Relaxed structures: amorphous W62Zn38

A learned potential made each cell by melting and quenching, and DFT then relaxed it at 0 K.

A cell of the glass, with its volume free (W62Zn38), relaxed in r2SCAN:
100
Lattice="11.5682 0 0 0 11.5682 0 0 0 11.5682" pbc="T T T"
Zn 1.009 3.548 0.325
W 6.296 3.517 0.28
W 4.955 1.034 0.451
Zn 6.355 7.793 0.465
W 1.687 8.914 0.793
Zn 0.498 0 0.896
W 3.617 3.947 0.924
Zn 4.8 9.882 0.927
Zn 10.491 9.387 1.038
W 10.451 4.986 1.262
Zn 7.625 10.159 1.3
W 7.528 1.324 1.542
W 10.662 2.27 1.483
W 3.396 6.761 1.73
Zn 2.884 11.286 1.73
Zn 8.684 7.245 1.754
W 5.938 5.729 2.142
W 0.226 7.278 2.164
W 8.06 4.088 2.408
Zn 9.863 11.309 2.397
W 1.257 4.802 2.619
W 2.82 2.259 2.707
W 5.462 2.98 2.689
Zn 6.286 8.676 2.81
W 5.559 0.158 2.932
W 0.868 10.052 3.122
Zn 3.825 9.37 3.341
Zn 9.565 8.953 3.381
W 0.494 1.212 3.469
Zn 9.864 6.209 3.643
Zn 9.297 1.646 3.708
Zn 10.729 3.707 3.753
W 3.587 4.791 3.761
W 2.101 7.457 3.879
W 7.714 10.788 4.12
Zn 3.115 0.057 4.245
W 4.857 7.032 4.361
W 6.937 1.977 4.57
Zn 6.379 4.689 4.594
W 7.583 7.211 4.798
Zn 11.379 8.411 4.877
W 4.283 2.398 4.974
Zn 1.527 3.229 5.018
Zn 8.805 4.504 5.035
W 10.815 11.2 5.026
W 0.49 5.743 5.137
W 6.164 9.235 5.418
Zn 2.025 9.738 5.477
Zn 5.503 0.137 5.623
W 10.401 2.213 6.052
Zn 2.953 6.687 6.136
W 9.17 9.561 6.095
W 1.404 0.851 6.181
Zn 4.595 4.821 6.217
W 9.84 6.922 6.372
W 8.352 0.582 6.486
Zn 7.772 3.168 6.803
Zn 1.072 7.869 6.919
Zn 2.066 4.649 7
W 7.319 5.769 7.043
Zn 3.61 11.169 7.029
Zn 5.105 7.36 7.08
Zn 5.875 1.901 7.488
W 3.277 2.391 7.517
W 9.89 4.484 7.458
W 7.578 8.467 7.731
Zn 6.216 10.746 7.746
Zn 10.94 0.019 7.783
Zn 1.423 10.133 7.855
W 0.39 2.853 8.001
Zn 5.233 4.738 8.448
W 10.547 8.66 8.404
W 0.335 6.003 8.53
W 9.229 1.956 8.743
Zn 4.327 9.097 8.743
W 3.172 6.438 8.868
W 8.67 10.712 8.862
W 1.874 0.838 8.998
W 9.106 6.475 9.042
Zn 4.605 0.21 9.283
W 7.582 4.118 9.389
W 6.305 7.083 9.466
W 1.56 8.236 9.65
W 2.356 4.092 9.657
W 4.667 2.709 9.902
W 6.99 1.218 10.132
W 10.651 4.387 10.179
W 11.302 1.641 10.339
W 6.468 10.054 10.322
W 11.379 10.215 10.251
W 8.658 8.634 10.633
W 2.779 10.523 10.624
W 4.801 5.581 10.974
Zn 3.983 8.089 10.961
W 10.862 7.255 11.107
W 9.343 0.042 11.306
Zn 2.445 1.641 11.442
W 8.879 2.92 11.425
W 8.031 5.704 11.358
W 1.663 6.069 11.363

A cell of the glass, with its volume free (W62Zn38), relaxed in r2SCAN:
100
Lattice="11.5559 0 0 0 11.5559 0 0 0 11.5559" pbc="T T T"
W 5.21 6.754 0.118
W 2.038 5.426 0.151
Zn 8.184 11.215 0.181
W 2.699 2.908 0.422
W 5.524 2.362 0.499
W 0.492 7.609 0.524
Zn 0.124 3.468 0.722
Zn 3.609 0.41 0.823
W 10.458 1.065 1.062
W 9.204 4.352 1.102
W 7.069 8.695 1.107
Zn 10.616 9.938 1.226
Zn 4.434 9.429 1.296
W 4.573 4.653 1.479
Zn 1.992 9.769 1.545
W 9.595 7.329 1.779
W 6.029 0.228 1.95
Zn 7.204 5.966 2.003
W 2.747 6.909 2.077
Zn 1.489 1.29 2.167
W 8.261 1.71 2.214
W 11.537 5.63 2.399
Zn 5.32 7.328 2.673
W 1.998 4.069 2.791
W 8.194 10.473 2.799
W 4.035 2.325 2.879
Zn 6.557 3.552 2.942
Zn 0.576 8.241 3.008
W 10.824 2.863 3.246
Zn 5.726 9.679 3.488
W 3.574 11.367 3.455
W 9.065 4.743 3.67
Zn 0.861 10.898 3.681
Zn 10.287 9.569 3.818
W 7.88 8.022 3.941
Zn 4.198 5.392 3.98
W 3.029 8.829 4.038
W 9.647 0.648 4.256
W 6.338 0.685 4.468
W 1.736 6.402 4.578
W 10.367 6.971 4.594
W 1.187 1.811 4.712
Zn 6.728 5.451 4.694
W 8.032 2.676 5.191
Zn 5.395 3.315 5.211
W 0.188 4.444 5.228
W 5.239 7.728 5.205
Zn 2.878 3.809 5.357
Zn 3.848 1.476 5.525
W 0.666 8.924 5.547
W 7.07 9.88 5.872
W 4.61 10.341 5.903
Zn 2.212 11.113 5.895
Zn 10.486 2.397 6.147
W 9.278 4.875 6.322
W 9.515 9.053 6.321
W 11.297 11.392 6.278
Zn 2.842 7.642 6.605
W 4.717 5.664 6.686
W 7.532 7.024 6.663
W 8.716 0.107 6.836
W 0.038 6.767 6.884
W 6.246 1.415 7.015
Zn 2.045 5.133 7.227
W 1.476 2.299 7.295
W 6.79 4.347 7.322
Zn 3.669 0.454 7.735
W 5.275 8.329 7.697
W 4.138 3.326 7.822
Zn 8.597 2.647 7.954
W 11.052 4.343 8.199
W 11.259 9.138 8.25
Zn 10.623 1.492 8.397
W 5.95 10.794 8.403
W 9.476 6.839 8.505
Zn 2.535 9.008 8.522
W 1.14 11.419 8.628
W 8.057 9.133 8.71
W 6.442 6.381 9.091
W 3.628 6.459 9.115
Zn 8.073 0.519 9.373
Zn 1.97 4.115 9.416
W 0.864 6.844 9.413
Zn 6.412 2.538 9.505
Zn 8.556 4.61 9.503
W 3.571 1.793 9.876
Zn 3.529 10.635 10.021
Zn 0.534 2.27 10.104
W 5.727 8.844 10.24
W 10.485 11.19 10.201
W 4.513 4.333 10.351
W 10.066 8.541 10.551
Zn 1.07 9.588 10.563
Zn 5.718 0.013 10.871
W 9.33 2.436 10.892
W 10.724 5.588 10.928
W 8.126 6.854 11.132
Zn 3.005 8.113 11.094
Zn 1.383 0.38 11.345
Zn 6.906 4.492 11.36

A cell of the glass, with its volume free (W62Zn38), relaxed in r2SCAN:
100
Lattice="11.5678 0 0 0 11.5678 0 0 0 11.5678" pbc="T T T"
W 4.79 10.268 0.08
W 6.327 0.851 0.158
W 10.774 6.516 0.184
W 0.728 8.725 0.19
W 2.251 10.888 0.184
W 3.357 1.691 0.285
W 9.081 0.174 0.693
Zn 8.013 2.996 0.843
W 1.292 4.164 0.822
W 6.355 7.807 0.77
W 3.768 7.827 0.884
W 0.395 1.561 1.116
Zn 10.333 3.72 1.119
W 3.771 4.975 1.304
W 9.253 8.569 1.27
W 8.374 5.947 1.563
Zn 1.474 6.69 1.741
W 11.296 10.595 1.805
W 6.947 10.218 2.004
Zn 4.947 2.401 2.334
Zn 6.465 4.194 2.448
Zn 4.572 11.478 2.451
W 2.378 9.335 2.586
Zn 2.166 0.361 2.671
W 7.413 1.151 2.656
Zn 2.532 2.824 2.708
W 10.619 5.712 2.777
Zn 5.732 6.422 2.889
Zn 11.471 8.166 2.851
Zn 10.166 1.018 3.123
Zn 3.37 6.78 3.293
Zn 7.634 7.991 3.281
W 8.899 3.371 3.374
W 11.493 3.16 3.512
Zn 1.704 5.056 3.512
W 4.936 8.919 3.552
W 9.084 10.369 3.76
W 4.426 4.477 4.32
Zn 0.318 9.999 4.348
W 7.979 5.562 4.448
W 6.329 10.925 4.491
W 3.905 1.623 4.646
Zn 9.863 7.75 4.69
Zn 1.195 0.952 4.804
W 6.316 2.696 4.808
W 3.394 10.717 4.937
Zn 8.374 1.149 5.101
W 2.481 8.416 5.129
W 10.983 5.16 5.188
Zn 2.065 3.418 5.418
W 4.941 6.976 5.465
Zn 7.613 8.473 5.685
Zn 2.333 5.902 5.811
W 10.553 0.035 5.94
W 8.987 3.619 5.991
Zn 11.522 2.527 6.345
W 6.388 4.815 6.397
Zn 0.253 7.5 6.518
W 5.118 0.479 6.684
W 1.268 10.237 6.73
Zn 7.858 10.961 6.736
Zn 4.282 3.086 6.872
W 8.994 6.449 6.922
W 5.433 9.326 6.865
W 2.383 1.014 7.237
W 10.132 9.406 7.187
W 6.963 2.149 7.45
Zn 10.882 4.578 7.725
Zn 3.893 5.573 7.747
W 3.222 8.228 7.706
W 6.334 6.844 7.942
Zn 9.657 1.981 7.954
Zn 1.833 3.533 8.008
Zn 1.416 6.059 8.175
Zn 11.464 0.257 8.407
W 8.324 4.448 8.443
W 7.948 8.969 8.437
W 3.497 10.726 8.723
W 5.671 4.093 8.958
W 0.755 8.874 8.996
W 6.218 11.232 8.97
W 10.564 6.888 9.103
Zn 8.95 11.517 9.241
W 4.444 1.685 9.267
W 5.48 8.586 9.695
W 1.561 1.688 9.947
W 7.587 2.322 9.954
W 0.263 4.31 10.113
Zn 3.053 3.977 10.239
Zn 2.961 8.745 10.267
W 9.974 9.169 10.294
W 4.544 6.231 10.439
Zn 8.25 7.203 10.476
W 10.451 2.081 10.565
W 1.848 6.408 10.73
Zn 9.248 4.63 10.771
Zn 11.463 11.224 10.759
Zn 6.929 5.331 10.946
W 7.499 9.935 11.008
W 5.381 3.377 11.476

A cell of the glass, with its volume free (W62Zn38), relaxed in r2SCAN:
100
Lattice="11.5705 0 0 0 11.5705 0 0 0 11.5705" pbc="T T T"
W 5.792 9.514 0.013
W 10.237 0.741 0.097
Zn 5.187 0.409 0.292
W 1.297 1.331 0.279
Zn 4.757 4.554 0.419
Zn 3.863 2.169 0.488
Zn 10.995 3.275 0.629
W 9.999 7.598 0.675
W 2.886 8.392 0.887
W 2.075 3.798 1.006
Zn 7.294 5.406 1.149
W 6.423 2.639 1.324
W 0.647 5.819 1.566
Zn 9.643 4.857 1.801
W 7.163 11.198 1.81
Zn 1.493 10.705 1.92
W 8.773 1.779 2.101
Zn 0.538 8.443 2.127
Zn 8.023 8.722 2.147
W 4.118 10.583 2.201
W 5.377 8.284 2.306
W 10.347 10.499 2.398
W 3.342 6.162 2.451
W 11.442 1.409 2.67
W 2.583 1.425 2.834
W 4.169 3.574 2.758
W 5.398 0.989 3.24
Zn 5.882 5.562 3.217
Zn 10.131 7.117 3.219
Zn 1.765 4.072 3.613
W 2.885 8.944 3.803
Zn 11.051 4.791 3.968
Zn 7.415 7.307 3.996
W 8.398 4.777 4.085
W 1.406 6.784 4.141
Zn 7.981 0.327 4.198
Zn 9.765 2.577 4.397
W 6.146 9.828 4.37
Zn 6.103 3.31 4.501
W 1.372 11.309 4.515
W 11.489 9.118 4.626
Zn 8.872 9.363 4.601
Zn 10.338 0.175 4.813
W 4.869 7.461 4.902
W 3.647 2.19 5.142
W 3.93 5.019 5.123
W 3.91 11.098 5.172
W 0.654 2.421 5.35
W 9.482 6.673 5.641
Zn 6.14 1.064 5.801
Zn 7.939 2.707 6.028
W 6.84 5.484 5.963
W 1.051 4.937 6.169
Zn 2.014 9.553 6.432
W 10.036 4.26 6.503
Zn 2.757 7.062 6.481
W 7.103 8.326 6.481
Zn 0.373 7.515 6.695
W 8.502 11.12 6.697
Zn 11.398 10.783 6.858
W 1.899 0.981 6.951
W 10.23 1.629 7.167
W 9.69 8.79 7.239
Zn 5.935 10.626 7.159
W 3.07 3.626 7.253
Zn 4.41 8.716 7.286
W 5.704 3.601 7.483
Zn 4.535 1.192 7.662
W 4.905 6.039 7.735
Zn 0.666 3.152 8.22
W 8.099 6.611 8.249
W 7.423 1.242 8.311
W 10.683 5.962 8.42
Zn 3.117 10.702 8.357
W 8.155 3.867 8.472
Zn 1.974 6.056 8.658
W 0.743 9.289 8.968
Zn 7.505 9.712 9.062
W 9.78 11.046 9.1
Zn 5.802 7.95 9.207
W 0.599 0.432 9.276
W 10.122 2.449 9.616
Zn 5.227 11.276 9.568
W 2.882 1.643 9.696
Zn 3.816 4.272 9.652
W 9.884 8.237 9.732
W 3.195 8.385 9.819
W 6.48 5.196 9.996
W 5.806 2.502 10.132
Zn 0.557 4.645 10.403
W 9.498 5.48 10.731
W 7.599 0.523 10.882
W 0.71 7.441 10.896
W 2.802 10.695 11.023
W 7.56 7.541 11.064
Zn 2.8 5.938 11.233
W 8.328 3.138 11.311
W 0.049 9.978 11.423
Zn 5.008 6.97 11.537
W 8.766 9.896 11.523

A cell of the glass, with its volume free (W62Zn38), relaxed in r2SCAN:
100
Lattice="11.5802 0 0 0 11.5802 0 0 0 11.5802" pbc="T T T"
W 0.908 8.134 0.028
W 1.731 5.584 0.137
Zn 5.219 1.968 0.375
Zn 8.399 0.383 0.526
Zn 10.528 1.709 0.532
W 9.862 9.204 0.565
W 2.736 3.163 0.824
W 7.5 3.17 0.974
W 2.828 9.957 1.037
Zn 5.547 11.114 1.076
Zn 4.091 5.82 1.229
W 0.017 4.032 1.251
W 1.412 0.985 1.441
W 8.167 7.526 1.378
Zn 9.201 4.969 1.712
W 5.234 8.466 1.759
W 6.565 5.531 2.133
Zn 0.441 9.522 2.123
Zn 10.468 11.356 2.125
W 2.284 7.451 2.224
W 11.149 6.744 2.399
W 3.819 0.605 2.574
Zn 6.479 1.427 2.622
W 7.801 10.348 2.599
W 9.126 2.04 2.708
W 4.764 3.681 2.789
W 2.006 4.723 2.882
W 0.062 2.079 3.374
W 9.72 8.925 3.432
W 3.678 9.411 3.65
W 4.282 6.539 3.73
W 7.661 3.665 3.909
W 8.541 6.385 3.861
W 6.627 8.188 3.871
W 1.547 11.13 3.877
W 2.59 2.238 4.001
W 10.586 4.633 4.018
W 5.677 10.96 4.108
Zn 0.894 8.573 4.351
Zn 10.015 0.067 4.51
Zn 7.754 1.035 4.872
W 5.227 2.265 4.943
W 1.248 6.128 4.957
W 6.209 5.387 5.088
W 3.623 4.551 5.389
W 1.043 3.569 5.519
W 10.265 7.232 5.518
Zn 8.007 9.97 5.489
W 3.525 0.072 5.561
W 9.929 2.676 5.604
Zn 3.046 7.776 5.811
Zn 11.096 9.944 5.862
W 0.72 0.865 5.995
W 5.354 9.031 6.041
W 8.734 5.054 6.218
Zn 6.06 0.318 6.664
Zn 7.231 2.9 6.671
W 7.528 7.45 6.704
Zn 1.891 9.961 6.793
W 3.045 2.409 6.919
W 11.246 5.03 7.071
Zn 4.805 6.363 7.063
W 0.631 7.685 7.109
Zn 9.118 0.495 7.24
Zn 9.544 8.948 7.575
W 2.296 5.074 7.746
Zn 5.112 3.774 7.757
W 0.238 2.379 7.944
Zn 4.197 10.343 7.895
Zn 9.235 3.417 8.229
W 7.025 9.969 8.179
W 7.108 5.544 8.369
W 3.036 7.799 8.41
W 2.305 0.504 8.489
W 11.403 11.15 8.471
W 9.694 6.216 8.703
Zn 4.881 1.238 8.831
W 5.683 8.014 9.004
Zn 0.813 6.608 9.421
W 2.966 3.086 9.569
Zn 4.222 5.617 9.567
Zn 10.933 8.63 9.57
Zn 9.804 1.429 9.672
W 1.948 9.741 9.693
Zn 6.997 3.078 9.752
Zn 0.335 4.284 9.803
W 9.073 10.507 9.789
W 8.272 7.858 9.904
Zn 6.821 0.449 10.136
W 4.582 10.002 10.428
Zn 0.832 1.861 10.534
Zn 9.659 3.765 10.767
W 3.164 0.581 11.121
Zn 7.916 5.42 11.073
Zn 3.518 7.685 11.15
W 0.089 10.847 11.151
W 10.465 6.453 11.341
Zn 6.032 6.918 11.342
Zn 5.308 4.297 11.353
W 7.123 9.575 11.392

A cell of the glass, with its volume free (W62Zn38), relaxed in r2SCAN:
100
Lattice="11.5662 0 0 0 11.5662 0 0 0 11.5662" pbc="T T T"
W 2.794 2.25 0.072
W 5.845 10.093 0.089
Zn 10.247 11.506 0.102
Zn 5.579 1.472 0.324
W 0.012 2.222 0.706
Zn 1.874 9.163 0.657
Zn 0.419 6.219 0.77
Zn 9.496 6.59 0.795
W 8.796 9.358 0.794
W 3.393 5.37 0.907
W 3.374 11.273 0.877
W 8.25 3.797 1.043
Zn 6.969 7.552 1.119
W 7.719 0.046 1.257
W 4.277 8.339 1.578
W 0.701 11.482 1.828
W 10.553 4.299 1.977
Zn 5.865 5.477 1.966
Zn 11.332 8.751 1.992
W 4.286 2.982 2.075
Zn 1.734 3.707 2.092
W 9.425 1.728 2.364
Zn 6.709 2.187 2.631
W 1.98 7.282 2.619
Zn 6.727 9.432 2.807
W 8.93 7.935 3.018
W 9.804 10.69 3.023
W 4.922 11.252 2.964
W 2.743 1.114 3.127
W 8.223 5.303 3.265
W 2.217 9.872 3.263
W 11.006 6.501 3.438
Zn 0.235 2.253 3.577
W 3.74 5.807 3.646
Zn 7.586 0.294 4.064
Zn 5.735 4.182 4.168
Zn 1.152 4.752 4.183
W 6.352 7.043 4.16
W 4.247 8.584 4.264
Zn 3.221 3.367 4.427
W 9.999 4.158 4.615
Zn 0.523 11.548 4.597
W 11.198 8.807 4.674
W 5.238 1.54 4.948
Zn 7.716 2.834 4.885
W 8.365 9.43 5.095
Zn 9.735 1.44 5.235
W 1.858 7.35 5.231
Zn 3.344 11.167 5.323
W 5.911 10.294 5.52
W 8.98 6.904 5.607
Zn 2.455 1.748 6.077
Zn 6.962 5.18 6.086
W 11.301 5.842 6.19
Zn 0.054 2.908 6.287
W 4.295 6.289 6.412
Zn 10.194 10.862 6.386
W 1.216 9.799 6.519
W 2.119 4.623 6.629
W 4.496 3.637 6.759
W 6.388 7.756 6.839
W 3.806 9.043 6.851
W 7.566 0.191 6.954
W 9.18 4.032 7.155
Zn 0.423 0.746 7.36
W 4.827 0.848 7.446
W 6.828 2.71 7.391
W 10.851 8.289 7.438
W 8.307 9.303 7.69
W 1.894 7.065 7.868
W 9.39 1.612 8.178
W 8.89 6.469 8.226
W 2.665 11.189 8.214
W 0.079 4.405 8.495
W 6.09 5.535 8.595
W 5.659 10.144 8.568
W 2.461 2.33 8.726
Zn 4.408 7.537 8.76
Zn 10.737 10.775 8.928
W 3.368 5.056 9.031
W 4.968 3.011 9.301
Zn 1.218 9.177 9.259
Zn 6.799 1.047 9.554
W 11.54 2.063 9.724
Zn 7.787 3.608 9.664
W 11.422 6.607 9.671
W 6.887 8.189 9.729
Zn 9.498 8.439 9.917
Zn 4.269 0.515 10.061
Zn 8.172 10.712 10.075
W 3.714 9.483 10.349
W 1.48 11.556 10.64
Zn 7.738 5.848 10.74
W 2.394 7.023 10.691
Zn 1.356 4.357 10.839
W 10.125 4.386 10.762
Zn 9.008 1.837 10.941
W 5.055 6.742 11.076
Zn 11.285 9.336 11.17
Zn 5.678 4.118 11.512
